Relaxed crystal structures

Ni3Ir8 (C2/m), relaxed in r2SCAN:
{"group": "C2/m", "cell": {"a": 8.424, "b": 3.747, "c": 9.607, "beta": 104.85}, "sites": [["Ni", "2a", 0, 0, 0], ["Ni", "4i", 0.0888, 0, 0.6349], ["Ir", "4i", 0.1807, 0, 0.2736], ["Ir", "4i", 0.2724, 0, 0.9072], ["Ir", "4i", 0.3632, 0, 0.5428], ["Ir", "4i", 0.4536, 0, 0.1802]]}

GdNi3Al9 (R32), relaxed in r2SCAN:
{"group": "R32", "cell": {"a": 7.255, "c": 27.319}, "sites": [["Gd", "6c", 0, 0, 0.1668], ["Ni", "18f", 0, 0.6606, 0.4179], ["Al", "6c", 0, 0, 0.0518], ["Al", "6c", 0, 0, 0.2819], ["Al", "6c", 0, 0, 0.3867], ["Al", "9d", 0.6658, 0, 0], ["Al", "9e", 0.7923, 0, 0.5], ["Al", "18f", 0, 0.329, 0.5683]]}
